Relaxed structures: Cd0.25Mg0.75Se0.6875Te0.3125/In0.1875Al0.8125As0.375Sb0.625 on GaSb(110)

Each layer is strained to the substrate's lattice, and an alloy is one quasirandom cell.

Bulk Cd0.25Mg0.75Se0.6875Te0.3125, strained in its (110) plane (4 Cd, 12 Mg, 11 Se and 5 Te atoms), relaxed in r2SCAN+rVV10:
32
Lattice="8.6394 0 0 0 12.218 0 0 0 8.6941" pbc="T T T"
Mg 4.32 0.167 0.98
Cd 8.629 0.215 1.095
Se 2.119 4.49 1.084
Se 6.517 4.467 1.073
Cd 0 6.087 1.084
Te 2.168 10.685 1.13
Te 6.461 10.666 1.117
Cd 4.318 5.98 1.174
Se 0.035 1.65 3.34
Te 4.321 1.632 3.306
Mg 2.062 3.193 3.295
Mg 6.619 3.151 3.293
Se 0 7.563 3.321
Se 4.282 7.551 3.331
Mg 6.456 8.962 3.301
Mg 2.137 9.037 3.369
Mg 4.319 5.916 5.317
Se 2.123 10.732 5.348
Mg 0.115 0.139 5.434
Se 6.522 4.581 5.43
Mg 8.638 6.066 5.434
Te 6.517 10.73 5.422
Se 2.116 4.588 5.453
Mg 4.204 0.019 5.553
Se 8.636 1.659 7.535
Mg 6.459 3.084 7.55
Se 0.001 7.524 7.543
Te 4.357 7.528 7.547
Cd 2.088 9.165 7.494
Se 4.283 1.644 7.569
Mg 2.133 3.107 7.591
Mg 6.634 9.076 7.593

A superlattice of the two layers (26 Al, 12 As, 8 Cd, 6 In, 24 Mg, 20 Sb, 22 Se and 10 Te atoms), relaxed in r2SCAN:
128
Lattice="8.6394 0 0 0 12.218 0 0 0 34.3752" pbc="T T T"
Cd 0.003 0.187 1.014
Cd 0.003 6.132 0.991
Cd 4.317 6.057 0.99
Se 2.11 4.431 1.064
Se 6.531 4.418 1.072
Te 2.118 10.527 1.13
Te 6.526 10.524 1.146
Mg 4.321 12.165 1.164
Se 0.017 1.524 3.341
Mg 6.601 3.025 3.286
Mg 2.04 3.06 3.274
Mg 6.482 8.739 3.303
Te 4.304 1.512 3.411
Se 0.03 7.388 3.391
Se 4.287 7.381 3.353
Mg 2.154 8.869 3.407
Mg 4.318 5.755 5.329
Se 6.521 4.421 5.449
Se 2.125 10.6 5.355
Te 6.515 10.571 5.385
Mg 0.103 12.215 5.423
Se 2.119 4.425 5.457
Mg 0.002 5.891 5.486
Mg 4.214 12.086 5.624
Te 4.35 7.382 7.548
Cd 2.081 9.029 7.509
Se 0.016 1.492 7.551
Se 4.307 1.493 7.632
Mg 2.151 2.946 7.587
Mg 6.492 2.925 7.574
Se 8.637 7.373 7.583
Mg 6.63 8.925 7.57
Mg 4.325 0.021 9.73
Cd 8.633 0.058 9.823
Se 2.12 4.331 9.769
Se 6.521 4.327 9.772
Cd 0.01 5.949 9.833
Te 6.462 10.509 9.797
Cd 4.311 5.838 9.873
Te 2.176 10.532 9.86
Mg 2.041 3.027 11.962
Mg 6.601 3.014 11.976
Se 4.293 7.409 12.033
Mg 6.479 8.793 11.969
Se 0.01 1.496 12.083
Te 4.312 1.477 12.072
Se 0.021 7.413 12.087
Mg 2.155 8.897 12.113
Mg 4.318 5.794 14.022
Se 2.111 4.465 14.088
Se 6.524 4.457 14.1
Te 6.523 10.536 14.095
Se 2.118 10.572 14.082
Mg 8.636 5.945 14.231
Mg 0.104 12.166 14.156
Mg 4.214 12.027 14.292
Mg 2.15 2.976 16.192
Mg 6.486 2.952 16.205
Te 4.319 7.461 16.24
Se 0.021 1.478 16.308
Se 4.293 1.467 16.32
Se 0.01 7.45 16.39
Mg 6.61 9.022 16.382
Cd 2.087 9.214 16.406
Sb 6.493 10.963 18.344
Sb 2.116 4.596 18.433
Sb 6.524 4.632 18.439
Al 4.316 0.235 18.486
Al 8.624 0.262 18.503
Al 4.3 6.078 18.51
Al 0.025 6.222 18.542
Sb 2.123 10.942 18.541
As 4.319 1.713 20.455
Al 2.12 2.99 20.541
Al 6.514 3.005 20.542
As 0.089 7.758 20.513
Sb 4.23 7.861 20.466
As 8.631 1.601 20.601
In 6.602 9.363 20.625
Al 2.013 9.34 20.671
Al 0.018 6.298 22.522
In 4.298 0.065 22.565
Sb 6.611 4.605 22.648
Al 0.004 0.145 22.694
Sb 2.032 4.581 22.653
In 4.311 6.162 22.663
As 2.017 10.829 22.672
As 6.603 10.915 22.755
Sb 8.638 7.812 24.748
Al 2.118 9.437 24.729
Al 6.518 9.442 24.729
As 0.008 1.616 24.786
Sb 4.309 1.74 24.832
Al 2 3.108 24.83
Al 6.637 3.113 24.83
Sb 4.321 7.923 24.822
Al 0.01 0.318 26.922
Al 4.308 6.236 26.892
Sb 6.51 10.989 26.891
Al 4.295 0.228 27.014
Sb 2.119 4.68 26.977
Sb 6.525 4.704 26.987
Al 0.02 6.331 27
Sb 2.109 10.912 26.968
As 4.316 1.705 28.982
As 0.098 7.753 29.031
Sb 4.222 7.844 28.996
As -0.001 1.606 29.06
Al 2.133 2.994 29.071
Al 6.505 2.995 29.067
Al 2.013 9.342 29.142
In 6.601 9.33 29.14
Al 0.024 6.253 30.987
In 4.296 0.108 31.104
As 2.022 10.854 31.147
Al 0.007 0.176 31.164
Sb 2.04 4.553 31.217
Sb 6.609 4.583 31.195
In 4.311 6.129 31.162
As 6.601 10.943 31.253
Al 2.118 9.346 33.119
Al 6.523 9.37 33.143
As 0.006 1.642 33.227
Sb 8.634 7.775 33.151
Sb 4.327 7.895 33.297
Sb 4.32 1.684 33.413
Al 2.037 3.058 33.397
Al 6.608 3.067 33.378
